Relaxed point defects in BaSr2Mg2Cu2As2P2 (P-3)

Each is one defect in a periodic cell, named by the atoms that it adds and removes. Nearby atoms may have rearranged, and its site needn't be the most stable one. Unless it was free, the lattice is the bulk crystal's, which may come from another functional.

One P vacancy (As18Ba9Cu18Mg18P17Sr18, charge +1), loosely relaxed in r2SCAN:
98
Lattice="11.1059 6.412 0 0 12.824 0 0 0 16.2532" pbc="T T T"
Mg 1.222 2.158 0.939
Mg 4.966 4.282 0.931
Mg 1.249 6.395 0.949
Mg 8.64 6.382 0.905
Mg 4.916 8.579 0.942
Mg 1.272 10.711 0.946
Mg 8.672 10.707 0.93
Mg 8.612 14.979 0.93
Mg 4.937 12.795 0.951
As 2.522 4.271 1.784
As 6.154 6.452 1.751
As 2.458 8.541 1.807
As 9.853 8.519 1.754
As 6.224 10.687 1.791
As 2.461 12.871 1.801
As 9.866 12.871 1.776
As 6.145 14.926 1.786
As 9.92 17.093 1.756
Sr 7.432 8.502 3.734
Sr 3.702 2.143 3.846
Ba 0.012 4.262 3.819
Ba 7.424 4.294 3.782
Sr 3.704 6.414 3.824
Sr 11.07 6.417 3.776
Sr 0.001 8.553 3.801
Sr 7.437 12.825 3.818
Ba 3.754 10.745 3.885
P 1.243 2.138 5.983
Cu 2.488 4.256 5.971
P 4.931 4.263 5.978
P 1.217 6.436 5.976
P 8.619 6.43 5.976
Cu 6.195 6.451 5.977
Cu 2.415 8.546 5.973
P 4.952 8.504 5.992
Cu 9.821 8.53 5.97
Cu 6.411 10.256 5.976
P 1.192 10.644 5.987
P 8.658 10.645 5.968
Cu 2.123 12.814 5.987
Cu 9.899 12.876 5.969
P 8.678 14.975 5.977
Cu 6.314 15.207 5.962
Cu 9.889 17.077 5.973
Sr 3.68 2.147 8.132
Sr 3.671 10.647 8.144
Sr 11.097 10.685 8.12
Ba 7.343 12.806 8.062
Sr 7.412 4.299 8.157
Ba 3.69 6.4 8.153
Ba 11.062 6.41 8.188
Sr 7.43 8.495 8.236
Sr 11.095 14.952 8.173
P 6.129 10.694 10.243
Cu 4.911 12.797 10.241
P 9.867 12.804 10.246
P 6.177 14.983 10.244
Cu 1.213 2.176 10.285
P 2.429 4.276 10.263
Cu 4.972 4.27 10.281
Cu 1.203 6.377 10.282
P 6.18 6.386 10.297
Cu 8.617 6.373 10.323
P 2.478 8.58 10.277
Cu 4.911 8.583 10.287
P 9.889 8.592 10.3
Cu 1.268 10.689 10.288
Cu 8.668 10.7 10.273
P 2.485 12.802 10.261
Cu 8.604 14.982 10.269
P 9.833 17.094 10.288
Ba 3.703 2.141 12.417
Sr 0 4.28 12.432
Sr 3.702 6.408 12.416
Ba 7.392 8.575 12.429
Sr 3.705 10.696 12.43
Sr 0.007 12.822 12.422
Sr 7.395 12.823 12.401
Ba 11.094 14.971 12.421
Sr 7.401 17.087 12.435
As 1.197 2.147 14.472
As 4.962 4.305 14.466
As 1.257 6.379 14.48
As 8.655 6.373 14.453
As 4.89 8.563 14.474
As 1.267 10.725 14.473
As 8.668 10.728 14.468
As 4.953 12.784 14.477
As 8.592 14.965 14.467
Mg 2.496 4.261 15.302
Mg 6.168 6.443 15.287
Mg 2.444 8.547 15.308
Mg 9.849 8.54 15.287
Mg 6.198 10.675 15.304
Mg 2.476 12.858 15.307
Mg 9.881 12.859 15.299
Mg 6.142 14.945 15.301
Mg 9.9 17.08 15.288

One P vacancy (As18Ba9Cu18Mg18P17Sr18, charge +2, atomic moments summing to 0.3 μB), relaxed in r2SCAN:
98
Lattice="11.1059 6.412 0 0 12.824 0 0 0 16.2532" pbc="T T T"
Mg 1.222 2.158 0.928
Mg 4.966 4.283 0.925
Mg 1.256 6.402 0.945
Mg 8.64 6.382 0.888
Mg 4.915 8.581 0.936
Mg 1.277 10.712 0.939
Mg 8.675 10.71 0.923
Mg 4.938 12.794 0.947
Mg 8.614 14.975 0.924
As 6.153 6.455 1.742
As 9.853 8.52 1.743
As 9.923 17.089 1.743
As 2.52 4.273 1.778
As 2.463 8.547 1.811
As 6.225 10.69 1.802
As 2.466 12.875 1.811
As 9.877 12.872 1.771
As 6.144 14.922 1.802
Ba 7.434 4.323 3.746
Sr 11.046 6.409 3.732
Sr 7.444 8.484 3.701
Sr 3.681 2.197 3.801
Ba 0.012 4.272 3.806
Sr 3.704 6.414 3.806
Sr 0.011 8.551 3.787
Sr 7.504 12.823 3.77
Ba 3.718 10.694 3.863
P 1.26 2.149 5.982
Cu 2.48 4.267 5.974
P 4.913 4.259 5.982
P 1.219 6.429 5.977
Cu 6.209 6.445 5.98
P 8.621 6.425 5.979
Cu 2.412 8.529 5.974
P 4.939 8.495 5.996
Cu 9.814 8.516 5.97
Cu 6.462 10.169 5.981
P 1.193 10.622 5.994
P 8.673 10.653 5.969
Cu 1.991 12.803 5.976
Cu 9.913 12.866 5.971
P 8.704 14.964 5.972
Cu 6.406 15.336 5.972
Cu 9.878 17.094 5.974
Sr 11.096 10.69 8.136
Ba 7.371 12.811 8.083
Sr 3.658 2.186 8.182
Sr 7.427 4.322 8.208
Ba 3.687 6.401 8.165
Ba 11.036 6.41 8.223
Sr 3.647 10.602 8.187
Sr 11.094 14.946 8.185
Sr 7.435 8.477 8.274
P 6.125 10.694 10.229
P 2.488 12.8 10.239
Cu 4.907 12.794 10.227
P 9.859 12.805 10.242
P 6.172 14.984 10.226
Cu 1.205 2.179 10.29
P 2.423 4.279 10.268
Cu 4.97 4.273 10.289
Cu 1.198 6.375 10.283
P 6.175 6.385 10.308
P 2.473 8.574 10.28
Cu 4.911 8.575 10.294
P 9.888 8.597 10.306
Cu 1.257 10.686 10.294
Cu 8.666 10.7 10.276
Cu 8.603 14.981 10.274
P 9.832 17.092 10.301
Cu 8.614 6.373 10.351
Sr 0.007 0.006 12.431
Sr 3.696 6.414 12.426
Ba 7.394 8.57 12.431
Sr 3.699 10.693 12.433
Sr 11.103 10.696 12.439
Sr 7.396 12.828 12.404
Ba 3.702 14.958 12.417
Ba 11.102 14.956 12.426
Sr 7.398 17.088 12.444
As 8.653 6.372 14.446
As 1.199 2.148 14.47
As 4.964 4.3 14.467
As 1.258 6.38 14.486
As 4.892 8.57 14.475
As 1.269 10.725 14.472
As 8.666 10.731 14.469
As 4.951 12.783 14.476
As 8.589 14.964 14.47
Mg 2.496 4.262 15.298
Mg 6.166 6.445 15.279
Mg 2.447 8.549 15.307
Mg 9.849 8.54 15.277
Mg 6.199 10.679 15.304
Mg 2.477 12.859 15.304
Mg 9.882 12.859 15.297
Mg 6.14 14.941 15.301
Mg 9.901 17.08 15.281

One As vacancy (As17Ba9Cu18Mg18P18Sr18, charge +1), loosely relaxed in r2SCAN:
98
Lattice="11.1059 6.412 0 0 12.824 0 0 0 16.2532" pbc="T T T"
Mg 1.284 2.012 0.94
Mg 4.959 4.285 0.948
Mg 8.634 6.378 0.946
Mg 4.908 8.565 0.941
Mg 1.316 10.797 0.907
Mg 4.854 12.787 0.896
Mg 1.231 6.37 0.952
Mg 8.674 10.691 0.951
Mg 8.614 14.969 0.951
As 2.511 4.2 1.784
As 6.149 6.451 1.783
As 9.894 8.478 1.789
As 2.438 8.556 1.77
As 6.182 10.696 1.772
As 9.856 12.861 1.792
As 6.093 14.899 1.783
As 9.961 17.119 1.781
Ba 0.011 4.257 3.837
Sr -0.001 8.553 3.823
Sr 7.397 8.555 3.819
Sr 7.396 12.826 3.844
Ba 7.408 17.084 3.836
Sr 3.736 2.206 3.929
Sr 3.698 6.417 3.852
Ba 3.697 10.697 3.861
Sr 11.02 6.416 3.953
P 1.269 2.126 5.968
Cu 2.476 4.265 5.984
P 4.924 4.253 5.977
P 1.212 6.436 5.976
P 8.602 6.439 5.98
Cu 6.181 6.45 5.969
Cu 2.416 8.543 5.969
P 4.957 8.553 5.959
Cu 9.812 8.563 5.986
P 1.212 10.661 5.964
Cu 6.194 10.651 5.969
P 8.615 10.655 5.974
Cu 2.474 12.855 5.956
P 4.909 12.855 5.96
Cu 9.884 12.854 5.972
Cu 6.151 14.96 5.986
P 8.667 14.956 5.987
Cu 9.884 17.043 5.986
Sr 7.404 4.276 8.121
Ba 3.7 6.416 8.13
Ba 11.103 6.413 8.14
Sr 3.699 10.688 8.118
Sr 11.1 10.693 8.113
Ba 7.401 12.822 8.128
Sr 3.703 2.14 8.162
Sr 7.399 8.553 8.156
Sr 11.103 14.956 8.153
Cu 1.21 2.18 10.278
P 2.434 4.283 10.263
Cu 4.983 4.284 10.277
Cu 1.218 6.382 10.278
P 6.189 6.392 10.278
Cu 8.618 6.381 10.279
P 2.484 8.581 10.271
Cu 4.918 8.582 10.277
P 9.889 8.586 10.273
Cu 1.275 10.687 10.278
P 6.141 10.691 10.263
Cu 8.681 10.688 10.278
P 2.487 12.802 10.27
Cu 4.923 12.795 10.279
P 9.889 12.8 10.278
P 6.191 14.995 10.272
Cu 8.617 14.999 10.278
P 9.84 17.101 10.265
Ba 3.702 2.151 12.385
Sr 0.003 4.273 12.422
Sr 3.698 6.409 12.405
Sr 11.093 6.405 12.378
Ba 7.41 8.563 12.412
Sr 3.714 10.675 12.392
Sr 7.417 12.818 12.394
Ba 11.099 14.962 12.407
Sr 7.414 17.096 12.426
As 1.262 10.714 14.45
As 1.204 2.114 14.483
As 4.96 4.305 14.478
As 1.253 6.357 14.487
As 8.656 6.369 14.476
As 4.89 8.555 14.471
As 8.678 10.71 14.484
As 4.966 12.774 14.455
As 8.595 14.963 14.489
Mg 2.495 12.827 15.173
Mg 2.489 4.237 15.316
Mg 6.171 6.441 15.305
Mg 2.437 8.53 15.302
Mg 9.858 8.524 15.317
Mg 6.206 10.658 15.3
Mg 9.875 12.848 15.316
Mg 6.142 14.948 15.302
Mg 9.9 17.08 15.304

One Ba vacancy (As18Ba8Cu18Mg18P18Sr18, charge -2), relaxed in r2SCAN:
98
Lattice="11.1059 6.412 0 0 12.824 0 0 0 16.2532" pbc="T T T"
Mg 1.176 2.214 1.019
Mg 4.945 4.287 0.953
Mg 1.194 6.321 1.018
Mg 8.646 6.394 0.954
Mg 4.912 8.564 0.962
Mg 1.258 10.698 0.961
Mg 8.734 10.693 1.018
Mg 4.933 12.794 0.963
Mg 8.62 14.959 0.954
As 2.514 4.267 1.779
As 6.152 6.451 1.778
As 2.434 8.503 1.778
As 9.844 8.509 1.778
As 6.225 10.678 1.776
As 2.443 12.872 1.775
As 9.851 12.862 1.779
As 6.141 14.925 1.778
As 9.915 17.087 1.778
Sr 3.618 2.183 3.824
Sr 3.618 6.358 3.842
Sr 11.1 6.508 3.842
Sr 7.484 8.591 3.824
Ba 3.711 10.679 3.837
Sr 7.488 12.778 3.842
Sr 11.095 14.857 3.824
Ba 7.406 17.086 3.827
Cu 2.367 4.252 5.922
Cu 6.185 6.45 5.944
P 8.622 6.443 5.947
Cu 9.892 8.627 5.933
Cu 9.936 12.735 5.923
Cu 6.12 14.95 5.946
Cu 9.899 17.051 5.944
P 1.261 2.135 6.028
P 4.903 4.237 5.95
P 1.211 6.424 6.018
Cu 2.407 8.525 5.969
P 4.972 8.541 5.969
P 1.211 10.647 5.964
Cu 6.211 10.647 5.971
P 8.626 10.649 6.02
P 4.916 12.847 5.971
Cu 2.477 12.874 5.971
P 8.677 14.94 5.957
Sr -0.001 4.274 8.033
Sr 3.68 2.16 8.099
Ba 3.694 6.396 8.092
Ba 11.094 6.426 8.092
Sr 7.432 8.559 8.102
Sr 3.704 10.689 8.076
Ba 7.425 12.826 8.091
Sr 11.098 14.93 8.102
Sr 7.404 17.097 8.065
Cu 1.21 2.179 10.266
P 2.438 4.283 10.272
Cu 4.977 4.281 10.264
Cu 1.216 6.375 10.266
P 6.191 6.392 10.26
Cu 8.624 6.386 10.268
P 2.49 8.584 10.268
Cu 4.918 8.586 10.258
P 9.891 8.581 10.28
Cu 1.275 10.69 10.256
P 6.136 10.697 10.261
Cu 8.688 10.692 10.265
P 2.486 12.8 10.268
Cu 4.923 12.801 10.257
P 9.889 12.803 10.281
P 6.187 14.997 10.261
Cu 8.618 14.999 10.268
P 9.84 17.104 10.253
Sr 0.002 0.004 12.4
Ba 3.695 2.146 12.412
Sr 0.003 4.276 12.427
Sr 3.697 6.408 12.399
Ba 7.4 8.566 12.413
Sr 3.708 10.691 12.419
Sr 7.41 12.816 12.399
Ba 11.102 14.969 12.411
Sr 7.407 17.099 12.41
As 1.186 2.148 14.469
As 4.967 4.311 14.45
As 1.25 6.367 14.469
As 8.653 6.367 14.451
As 4.889 8.559 14.476
As 1.266 10.719 14.474
As 8.671 10.719 14.467
As 4.95 12.781 14.476
As 8.59 14.969 14.451
Mg 2.498 4.258 15.335
Mg 6.174 6.439 15.306
Mg 2.431 8.515 15.321
Mg 9.843 8.529 15.336
Mg 6.218 10.671 15.32
Mg 2.457 12.873 15.32
Mg 9.87 12.856 15.335
Mg 6.143 14.952 15.307
Mg 9.893 17.079 15.306

One Ba vacancy (As18Ba8Cu18Mg18P18Sr18, charge -1, atomic moments summing to 0.7 μB), relaxed in r2SCAN:
98
Lattice="11.1059 6.412 0 0 12.824 0 0 0 16.2532" pbc="T T T"
Mg 4.943 4.288 0.945
Mg 8.646 6.395 0.949
Mg 8.62 14.958 0.946
Mg 1.175 2.216 1.014
Mg 1.193 6.32 1.012
Mg 4.912 8.564 0.956
Mg 1.257 10.697 0.954
Mg 8.736 10.693 1.013
Mg 4.933 12.792 0.956
As 2.513 4.267 1.779
As 6.152 6.452 1.78
As 2.434 8.504 1.778
As 9.845 8.509 1.781
As 6.225 10.677 1.776
As 2.443 12.871 1.775
As 9.852 12.861 1.779
As 6.14 14.925 1.777
As 9.916 17.087 1.78
Sr 3.621 2.178 3.789
Sr 3.621 6.362 3.809
Sr 11.103 6.501 3.809
Sr 7.483 8.592 3.795
Ba 3.709 10.682 3.819
Sr 7.482 12.775 3.806
Sr 11.097 14.861 3.793
Ba 7.402 17.086 3.804
Cu 2.375 4.275 5.914
Cu 6.201 6.473 5.946
Cu 9.939 8.681 5.905
Cu 9.936 12.773 5.921
Cu 6.13 14.963 5.948
Cu 9.897 17.075 5.946
P 1.26 2.13 6.015
P 4.889 4.214 5.954
P 1.202 6.409 6.015
P 8.618 6.424 5.957
Cu 2.42 8.539 5.97
P 4.965 8.527 5.975
P 1.197 10.625 5.97
P 8.619 10.639 6.012
Cu 6.215 10.666 5.971
P 4.911 12.831 5.976
Cu 2.491 12.902 5.971
P 8.664 14.928 5.96
Sr 3.682 2.154 8.126
Sr 0 4.279 8.066
Ba 3.695 6.393 8.111
Ba 11.095 6.428 8.11
Sr 7.438 8.556 8.121
Sr 3.701 10.686 8.096
Ba 7.418 12.822 8.116
Sr 11.096 14.93 8.123
Sr 7.399 17.091 8.088
P 9.843 17.105 10.247
Cu 1.209 2.171 10.274
P 2.44 4.286 10.266
Cu 4.97 4.273 10.271
Cu 1.21 6.367 10.274
P 6.192 6.396 10.255
Cu 8.616 6.372 10.272
P 2.494 8.59 10.262
Cu 4.919 8.575 10.264
P 9.894 8.587 10.272
Cu 1.268 10.683 10.261
P 6.14 10.698 10.258
Cu 8.681 10.684 10.272
P 2.486 12.805 10.263
Cu 4.913 12.786 10.266
P 9.89 12.806 10.273
P 6.189 15.002 10.257
Cu 8.618 14.987 10.274
Sr 0.001 0.004 12.413
Ba 3.693 2.147 12.419
Sr 0.002 4.276 12.441
Sr 3.696 6.407 12.412
Ba 7.405 8.564 12.419
Sr 3.707 10.69 12.432
Sr 7.411 12.816 12.413
Ba 11.099 14.965 12.419
Sr 7.409 17.098 12.422
As 4.968 4.31 14.449
As 8.59 14.968 14.45
As 1.186 2.148 14.469
As 1.249 6.366 14.468
As 8.653 6.365 14.452
As 4.89 8.558 14.475
As 1.265 10.719 14.474
As 8.671 10.718 14.468
As 4.95 12.78 14.475
Mg 2.499 4.258 15.334
Mg 6.175 6.438 15.306
Mg 2.431 8.514 15.32
Mg 9.843 8.528 15.336
Mg 6.219 10.67 15.32
Mg 2.456 12.873 15.32
Mg 9.869 12.856 15.334
Mg 6.144 14.951 15.306
Mg 9.892 17.078 15.305

One Sr vacancy (As18Ba9Cu18Mg18P18Sr17, charge -2), relaxed in r2SCAN:
98
Lattice="11.1059 6.412 0 0 12.824 0 0 0 16.2532" pbc="T T T"
Mg 8.654 10.7 0.933
Mg 4.941 12.799 0.933
Mg 8.616 14.964 0.932
Mg 1.172 2.097 0.972
Mg 4.968 4.285 0.967
Mg 1.229 6.376 0.967
Mg 8.703 6.374 0.972
Mg 4.908 8.567 0.966
Mg 1.232 10.759 0.973
As 9.817 8.545 1.712
As 2.493 12.869 1.712
As 9.901 17.047 1.709
As 2.506 4.25 1.775
As 6.17 6.452 1.775
As 2.429 8.526 1.775
As 6.201 10.679 1.783
As 9.858 12.851 1.785
As 6.15 14.932 1.785
Sr 7.465 8.514 3.825
Ba 11.099 10.567 3.839
Ba 3.611 10.738 3.839
Sr 7.403 12.819 3.837
Sr 3.643 14.914 3.826
Sr 11.096 15.027 3.826
Ba 7.5 17.144 3.839
Sr 3.7 6.406 3.857
Cu 6.179 10.642 5.944
Cu 9.897 12.846 5.945
Cu 6.128 14.966 5.945
Cu 2.49 4.231 5.984
P 4.924 4.244 5.951
P 1.213 6.422 5.953
Cu 6.187 6.439 5.986
Cu 2.413 8.541 5.987
P 4.96 8.545 5.967
Cu 9.835 8.495 5.998
P 8.617 10.642 5.962
P 4.913 12.847 5.959
Cu 2.423 12.862 5.991
P 8.673 14.951 5.959
Cu 9.922 17.105 5.997
P 1.292 2.17 6.111
P 8.569 6.432 6.107
P 1.236 10.609 6.109
Ba 0 0.004 8.09
Sr 0.001 4.265 8.086
Ba 3.702 6.413 8.105
Sr 7.405 8.549 8.126
Sr 3.691 10.695 8.082
Ba 7.403 12.821 8.094
Sr 3.703 14.959 8.126
Sr 11.1 14.965 8.125
Sr 7.416 17.103 8.085
Cu 1.214 2.173 10.274
P 2.442 4.29 10.278
Cu 4.98 4.285 10.271
Cu 1.223 6.384 10.271
P 6.181 6.391 10.283
Cu 8.625 6.384 10.274
P 2.491 8.576 10.283
Cu 4.912 8.586 10.271
P 9.889 8.586 10.285
Cu 1.275 10.693 10.272
P 6.137 10.694 10.256
Cu 8.684 10.691 10.268
P 2.489 12.803 10.285
Cu 4.918 12.795 10.268
P 9.892 12.802 10.261
P 6.19 14.997 10.259
Cu 8.618 15.002 10.269
P 9.841 17.104 10.281
Sr 0.002 0.002 12.401
Ba 3.702 2.144 12.407
Sr 0.003 4.273 12.416
Sr 7.408 4.28 12.417
Sr 3.704 6.415 12.411
Ba 7.4 8.549 12.406
Ba 0.005 8.551 12.407
Sr 3.699 10.69 12.416
Sr 7.405 12.825 12.378
As 1.186 2.144 14.448
As 8.658 6.366 14.447
As 1.263 10.724 14.448
As 8.654 10.734 14.433
As 4.972 12.784 14.433
As 8.588 14.949 14.434
As 4.963 4.311 14.479
As 1.255 6.369 14.48
As 4.89 8.553 14.48
Mg 2.484 4.239 15.316
Mg 6.194 6.442 15.316
Mg 2.429 8.554 15.316
Mg 9.831 8.55 15.3
Mg 6.191 10.671 15.302
Mg 9.874 12.848 15.302
Mg 2.492 12.857 15.3
Mg 6.147 14.948 15.301
Mg 9.89 17.06 15.299

One Mg vacancy (As18Ba9Cu18Mg17P18Sr18, charge -2), loosely relaxed in r2SCAN:
98
Lattice="11.1059 6.412 0 0 12.824 0 0 0 16.2532" pbc="T T T"
Mg 1.25 2.184 0.966
Mg 4.924 4.267 0.959
Mg 8.639 6.38 0.952
Mg 4.86 8.582 0.962
Mg 1.304 10.654 0.959
Mg 8.667 10.748 0.968
Mg 4.929 12.795 0.953
Mg 8.616 14.929 0.958
As 2.529 4.253 1.813
As 6.155 6.453 1.777
As 2.44 8.51 1.805
As 9.844 8.514 1.784
As 6.208 10.677 1.781
As 2.445 12.856 1.782
As 9.82 12.87 1.824
As 6.143 14.927 1.782
As 9.919 17.09 1.778
Ba 0.037 4.32 3.746
Sr 3.632 6.408 3.741
Sr 0.023 8.485 3.732
Sr 0 0.004 3.824
Sr 3.688 2.142 3.791
Sr 7.403 8.552 3.807
Ba 3.702 10.664 3.811
Sr 7.41 12.821 3.813
Ba 7.408 17.086 3.818
P 1.26 2.135 5.983
Cu 2.484 4.243 5.966
P 4.919 4.244 5.978
P 1.213 6.434 5.999
Cu 6.173 6.436 5.959
P 8.618 6.437 5.968
Cu 2.419 8.541 5.968
P 4.97 8.54 5.987
Cu 9.841 8.559 5.959
Cu 6.191 10.648 5.965
P 1.212 10.652 5.977
P 8.624 10.653 5.978
P 4.913 12.847 5.977
Cu 2.484 12.856 5.963
Cu 9.89 12.853 5.966
Cu 6.122 14.957 5.965
P 8.67 14.957 5.989
Cu 9.899 17.046 5.96
Ba 0.001 0.004 8.112
Sr 3.702 2.139 8.129
Sr 0.002 4.282 8.092
Sr 7.404 4.278 8.091
Ba 3.701 6.415 8.116
Sr 0.002 8.543 8.134
Sr 7.406 8.552 8.13
Sr 3.705 10.695 8.09
Ba 7.396 12.825 8.112
P 2.441 4.268 10.223
P 2.492 8.602 10.241
P 9.884 12.804 10.245
P 9.829 17.118 10.249
Cu 1.218 2.167 10.272
Cu 4.982 4.276 10.271
Cu 1.22 6.384 10.277
P 6.199 6.394 10.272
Cu 8.623 6.392 10.281
Cu 4.921 8.601 10.274
P 9.883 8.578 10.271
Cu 1.284 10.706 10.267
P 6.139 10.7 10.273
Cu 8.672 10.694 10.271
P 2.49 12.81 10.284
Cu 4.923 12.804 10.292
P 6.186 14.997 10.286
Cu 8.609 15.001 10.27
Sr -0.001 4.268 12.413
Sr 3.714 6.411 12.393
Sr 0.009 12.823 12.439
Ba 11.093 14.99 12.408
Ba 3.685 2.178 12.461
Ba 7.396 8.578 12.45
Sr 3.698 10.675 12.465
Sr 7.432 12.824 12.452
Sr 7.406 17.092 12.461
As 1.267 6.355 14.176
As 1.197 2.165 14.492
As 4.943 4.316 14.486
As 8.659 6.373 14.474
As 4.863 8.548 14.488
As 1.275 10.682 14.487
As 8.69 10.745 14.497
As 4.952 12.786 14.478
As 8.626 14.936 14.491
Mg 6.161 6.443 15.317
Mg 9.853 8.55 15.323
Mg 6.203 10.655 15.316
Mg 2.447 12.847 15.316
Mg 6.161 14.965 15.313
Mg 9.906 17.067 15.317
Mg 2.397 4.433 15.419
Mg 2.346 8.338 15.413
Mg 10.107 12.842 15.426

One interstitial P atom (As18Ba9Cu18Mg18P19Sr18, charge +1), loosely relaxed in r2SCAN:
100
Lattice="11.1059 6.412 0 0 12.824 0 0 0 16.2532" pbc="T T T"
Mg 4.941 4.25 0.943
Mg 8.597 6.332 0.878
Mg 4.898 8.549 0.917
Mg 1.234 10.644 0.881
Mg 8.652 10.654 0.94
Mg 4.889 12.759 0.933
Mg 8.55 14.87 0.919
Mg 1.178 2.132 0.953
Mg 1.213 6.346 0.957
As 6.134 6.421 1.746
As 9.8 8.466 1.738
As 2.408 12.818 1.746
As 9.847 16.972 1.664
As 2.494 4.241 1.795
As 2.424 8.494 1.761
As 6.192 10.662 1.765
As 9.84 12.798 1.801
As 6.087 14.876 1.791
Sr 10.948 18.999 3.511
Sr 7.339 8.515 3.745
Sr 3.725 6.446 3.768
Ba 3.677 10.686 3.79
Sr 7.385 12.79 3.825
Sr 11.076 14.922 3.776
Ba 7.381 17.042 3.782
Sr 3.607 2.137 3.868
Ba 0.025 4.189 3.878
P 0.552 1.515 5.466
Cu 9.477 8.461 5.908
Cu 2.409 12.824 5.926
P 4.985 4.324 6.004
Cu 2.639 4.635 5.975
Cu 6.161 6.429 5.973
P 8.492 6.364 5.976
P 1.244 6.519 5.966
P 4.938 8.518 5.978
Cu 2.442 8.6 5.976
P 1.18 10.6 5.964
P 8.552 10.589 5.979
Cu 6.104 10.674 5.977
P 4.879 12.824 6.002
Cu 9.94 12.922 5.973
P 8.656 14.943 5.986
Cu 6.141 14.987 5.977
Cu 9.888 17.099 5.966
P 1.912 2.639 6.534
Sr 3.682 10.684 8.137
Ba 7.423 12.806 8.132
Sr 7.43 17.106 8.133
Ba 0.013 0.046 8.153
Ba 3.723 6.436 8.211
Sr 7.354 8.528 8.183
Sr 0.002 8.563 8.172
Sr 11.086 10.703 8.169
Sr 3.957 14.931 8.384
Cu 1.255 2.187 10.269
Cu 1.224 6.361 10.298
P 6.213 6.395 10.306
Cu 8.628 6.361 10.293
P 2.492 8.599 10.304
Cu 4.914 8.578 10.31
P 9.907 8.593 10.276
Cu 1.276 10.681 10.293
P 6.158 10.677 10.269
Cu 8.673 10.671 10.286
Cu 4.923 12.692 10.338
P 2.511 12.793 10.292
P 9.906 12.801 10.258
Cu 8.651 14.969 10.295
P 9.866 17.104 10.265
P 2.472 4.308 10.358
Cu 5.017 4.304 10.351
P 6.269 15.008 10.352
Sr 0.012 4.256 12.445
Ba 7.41 8.548 12.436
Sr 0.01 12.822 12.408
Sr 7.411 12.792 12.433
Ba 11.093 14.935 12.432
Sr 3.701 6.396 12.45
Sr 3.696 10.665 12.463
Ba 3.698 14.952 12.451
Sr 7.424 17.078 12.459
As 8.65 6.339 14.442
As 1.241 10.691 14.445
As 1.178 2.123 14.477
As 4.953 4.283 14.481
As 1.246 6.345 14.489
As 4.889 8.535 14.466
As 8.659 10.696 14.468
As 4.937 12.753 14.469
As 8.567 14.901 14.462
Mg 2.482 4.228 15.316
Mg 6.16 6.416 15.287
Mg 2.433 8.508 15.294
Mg 9.83 8.508 15.296
Mg 6.191 10.651 15.299
Mg 2.446 12.828 15.293
Mg 9.876 12.809 15.311
Mg 6.113 14.916 15.303
Mg 9.863 17.017 15.252

One interstitial P atom (As18Ba9Cu18Mg18P19Sr18, charge +3), loosely relaxed in r2SCAN:
100
Lattice="11.1059 6.412 0 0 12.824 0 0 0 16.2532" pbc="T T T"
Mg 8.641 10.768 0.918
Mg 5.003 12.782 0.923
Mg 8.57 14.933 0.934
Mg 1.307 2.27 1.025
Mg 4.988 4.281 0.972
Mg 1.213 6.376 0.972
Mg 8.525 6.385 1.002
Mg 4.908 8.579 0.966
Mg 1.288 10.586 0.995
As 9.9 8.481 1.702
As 2.4 12.847 1.712
As 9.913 17.125 1.735
As 2.547 4.31 1.817
As 6.124 6.461 1.808
As 2.45 8.484 1.808
As 6.223 10.664 1.781
As 9.855 12.872 1.786
As 6.126 14.919 1.79
Sr 3.714 2.161 3.891
Ba 0.002 4.283 3.873
Sr 3.702 6.418 3.904
Sr 11.101 6.408 3.94
Sr 7.375 8.548 3.885
Ba 3.72 10.679 3.868
Sr 7.401 12.828 3.878
Sr 11.102 14.935 3.881
Ba 7.396 17.073 3.872
P 1.265 2.128 5.97
Cu 2.482 4.245 5.983
P 4.917 4.242 5.986
P 1.214 6.43 5.983
Cu 6.183 6.436 5.983
P 8.619 6.435 5.968
Cu 2.429 8.548 5.981
P 4.963 8.546 5.988
Cu 9.824 8.548 5.976
P 8.616 10.648 5.968
P 1.211 10.651 5.967
Cu 6.187 10.652 5.979
P 4.913 12.849 5.97
Cu 9.883 12.849 5.981
Cu 2.49 12.855 5.975
Cu 6.13 14.955 5.984
P 8.669 14.951 5.983
Cu 9.887 17.051 5.977
Ba -0.001 0.002 8.122
Sr 3.701 2.142 8.143
Ba 3.702 6.411 8.134
Sr 0.001 8.546 8.141
Sr 7.401 8.548 8.143
Sr 3.705 10.688 8.102
Sr 11.102 10.69 8.104
Ba 7.403 12.823 8.116
Sr 7.4 17.093 8.104
Cu 1.217 2.187 10.276
P 2.432 4.283 10.284
Cu 4.972 4.28 10.273
Cu 1.222 6.389 10.273
P 6.189 6.385 10.287
Cu 8.609 6.377 10.272
P 2.49 8.586 10.287
Cu 4.917 8.581 10.271
P 9.893 8.585 10.283
Cu 1.284 10.683 10.269
P 6.142 10.691 10.261
Cu 8.671 10.689 10.265
P 2.487 12.802 10.284
Cu 4.923 12.799 10.267
P 9.891 12.807 10.27
P 6.183 14.995 10.272
Cu 8.622 14.992 10.265
P 9.838 17.105 10.276
Sr 7.406 12.828 12.342
Sr 11.104 19.224 12.275
Ba 3.713 2.152 12.38
Sr 3.705 6.403 12.381
Ba 7.384 8.569 12.376
Sr 3.742 10.689 12.359
Sr 11.084 10.718 12.356
Ba 11.096 14.953 12.381
Sr 7.396 17.065 12.362
As 8.639 10.784 14.432
As 5.016 12.779 14.436
As 8.568 14.938 14.446
As 4.979 4.314 14.473
As 1.249 6.347 14.473
As 8.749 6.396 14.533
As 4.88 8.565 14.473
As 1.203 10.781 14.528
As 1.155 2.031 14.565
Mg 9.752 8.708 15.269
Mg 6.192 10.649 15.296
Mg 2.658 12.807 15.276
Mg 9.888 12.872 15.298
Mg 6.134 14.959 15.299
Mg 9.808 16.959 15.294
Mg 2.544 4.311 15.366
Mg 6.119 6.457 15.354
Mg 2.459 8.477 15.354
P 0.027 0.066 16.111
